Relaxed crystal structures

InMoS2 (P-6m2), relaxed in LDA:
{"group": "P-6m2", "cell": {"a": 3.127, "c": 9.009}, "sites": [["Mo", "1c", "1/3", "2/3", 0], ["S", "2g", 0, 0, 0.1739], ["In", "1b", 0, 0, 0.5]]}
